Relaxed structures: I4/mmm NbPd3(001) on Fm-3m Cu(100)

2 cells of NbPd3(001) on 5 of Cu(100), with [1-10] along [01-3]; the film is strained by +2.4% and +2.4% in the plane and −2.4% along its normal. The learned potential PET-MAD placed the film on the substrate, for up to three pairs of terminations. DFT then relaxed up to 6 Å on each side of the interface, with the rest of the substrate held and the rest of the film rigid, and the same atoms of each slab alone.

The interface (35 Cu, 6 Nb and 18 Pd atoms), relaxed in r2SCAN+rVV10:
59
Lattice="2.5239 5.0479 0 -5.0479 2.5239 0 0 0 35.84" pbc="T T F"
Cu -2.524 2.523 6.764
Cu 0 2.523 6.764
Cu -2.524 5.047 6.764
Cu 0 5.047 6.764
Cu -2.524 7.57 6.764
Cu -1.263 1.261 8.482
Cu -3.787 3.784 8.482
Cu -1.263 3.784 8.482
Cu 1.261 3.784 8.482
Cu -1.263 6.308 8.482
Cu 0.001 0.001 10.26
Cu -2.523 2.525 10.26
Cu 0.001 2.525 10.26
Cu -2.523 5.049 10.26
Cu 0.001 5.049 10.26
Cu -1.262 1.262 12.014
Cu -3.786 3.786 12.014
Cu -1.262 3.786 12.014
Cu 1.262 3.786 12.014
Cu -1.262 6.31 12.014
Cu -5.037 2.521 13.794
Cu -2.518 2.523 13.795
Cu -0.006 2.525 13.795
Cu 0 5.048 13.772
Cu -2.535 5.051 13.795
Cu 1.229 3.801 15.549
Cu -1.229 6.295 15.549
Cu -1.265 1.242 15.567
Cu -3.786 3.786 15.565
Cu -1.259 3.807 15.567
Cu -0.053 2.478 17.325
Cu -2.469 2.571 17.327
Cu -2.549 5.088 17.281
Cu -2.499 7.532 17.282
Cu -0.001 5.048 17.477
Pd 1.093 3.409 19.312
Pd -1.094 6.689 19.313
Nb -0.804 0.983 19.481
Nb -1.729 4.072 19.485
Pd -3.79 3.787 21.318
Pd -0.002 5.048 21.413
Pd -1.265 2.524 21.54
Pd -2.526 6.311 21.559
Pd -0.62 0.641 23.395
Nb -3.191 1.888 23.399
Nb 0.661 3.16 23.399
Pd -1.911 4.408 23.394
Pd -1.264 2.525 25.318
Pd -3.789 3.786 25.318
Pd -0.003 5.048 25.318
Pd -2.526 6.311 25.318
Nb -0.632 0.636 27.312
Pd -3.16 1.894 27.283
Pd 0.626 3.156 27.283
Nb -1.894 4.422 27.312
Pd -1.265 2.525 29.097
Pd -3.788 3.787 29.096
Pd -0.002 5.049 29.096
Pd -2.527 6.311 29.097

The strained slab of I4/mmm NbPd3(001) alone (6 Nb and 18 Pd atoms), relaxed in r2SCAN+rVV10:
24
Lattice="2.5239 5.0479 0 -5.0479 2.5239 0 0 0 23.04" pbc="T T F"
Pd -3.158 1.892 6.733
Pd 0.628 3.154 6.733
Nb -0.633 0.63 6.78
Nb -1.895 4.416 6.78
Pd -1.265 2.523 8.654
Pd -3.788 3.785 8.654
Pd -0.002 5.047 8.654
Pd -2.526 6.309 8.654
Pd -0.633 0.63 10.604
Nb -3.158 1.892 10.64
Nb 0.629 3.154 10.64
Pd -1.895 4.415 10.604
Pd -1.263 2.523 12.535
Pd -3.788 3.784 12.535
Pd -0.002 5.046 12.535
Pd -2.525 6.309 12.535
Nb -0.631 0.634 14.53
Pd -3.159 1.892 14.5
Pd 0.627 3.154 14.5
Nb -1.893 4.42 14.53
Pd -1.264 2.523 16.314
Pd -3.787 3.785 16.313
Pd -0.001 5.047 16.313
Pd -2.526 6.309 16.314

The interface (35 Cu, 6 Nb and 18 Pd atoms), relaxed in r2SCAN+rVV10:
59
Lattice="2.5239 5.0479 0 -5.0479 2.5239 0 0 0 35.84" pbc="T T F"
Cu -2.524 2.523 6.775
Cu 0 2.523 6.775
Cu -2.524 5.047 6.775
Cu 0 5.047 6.775
Cu -2.524 7.57 6.775
Cu -1.263 1.261 8.492
Cu -3.787 3.784 8.492
Cu -1.263 3.784 8.492
Cu 1.261 3.784 8.492
Cu -1.263 6.308 8.492
Cu 0.001 0.001 10.27
Cu -2.523 2.525 10.27
Cu 0.001 2.525 10.27
Cu -2.523 5.049 10.27
Cu 0.001 5.049 10.27
Cu -1.262 1.262 12.024
Cu -3.786 3.786 12.024
Cu -1.262 3.786 12.024
Cu 1.262 3.786 12.024
Cu -1.262 6.31 12.024
Cu -2.515 2.523 13.805
Cu -0.009 2.527 13.81
Cu -0.001 5.049 13.793
Cu 2.52 5.04 13.805
Cu -2.523 5.057 13.811
Cu -3.788 3.778 15.535
Cu -1.283 1.233 15.592
Cu -1.242 3.817 15.591
Cu 1.228 3.814 15.592
Cu -1.233 6.298 15.59
Cu -0.03 2.443 17.291
Cu -2.462 2.608 17.308
Cu -2.612 5.093 17.276
Cu -2.45 7.525 17.313
Cu -0.041 5.073 17.569
Pd -0.792 0.869 19.45
Pd -3.377 1.913 19.485
Pd 0.679 3.322 19.478
Pd -1.905 4.383 19.506
Nb -1.339 2.609 21.34
Pd -3.882 3.875 21.311
Nb -2.613 6.408 21.341
Pd -0.067 5.147 21.358
Pd -0.708 0.725 23.312
Pd -3.238 1.992 23.305
Pd 0.55 3.243 23.306
Pd -1.98 4.509 23.299
Pd -1.341 2.616 25.241
Nb -3.871 3.88 25.199
Nb -0.085 5.142 25.199
Pd -2.603 6.402 25.241
Pd -0.709 0.724 27.198
Pd -3.236 1.985 27.197
Pd 0.55 3.247 27.197
Pd -1.971 4.51 27.198
Nb -1.343 2.619 29.043
Nb -2.605 6.405 29.043
Pd -3.868 3.879 29.104
Pd -0.082 5.141 29.104

The strained slab of I4/mmm NbPd3(001) alone (6 Nb and 18 Pd atoms), relaxed in r2SCAN+rVV10:
24
Lattice="2.5239 5.0479 0 -5.0479 2.5239 0 0 0 23.04" pbc="T T F"
Pd -0.72 0.732 6.738
Pd -3.244 1.993 6.738
Pd 0.542 3.256 6.738
Pd -1.982 4.518 6.739
Nb -1.351 2.625 8.541
Pd -3.875 3.886 8.536
Pd -0.089 5.149 8.536
Nb -2.613 6.412 8.541
Pd -0.72 0.731 10.515
Pd -3.244 1.994 10.515
Pd 0.542 3.256 10.514
Pd -1.982 4.517 10.515
Pd -1.348 2.624 12.449
Nb -3.878 3.887 12.408
Nb -0.092 5.149 12.408
Pd -2.61 6.41 12.449
Pd -0.716 0.731 14.407
Pd -3.243 1.992 14.406
Pd 0.544 3.254 14.406
Pd -1.978 4.517 14.407
Nb -1.35 2.626 16.251
Pd -3.875 3.886 16.312
Pd -0.089 5.148 16.312
Nb -2.612 6.412 16.251
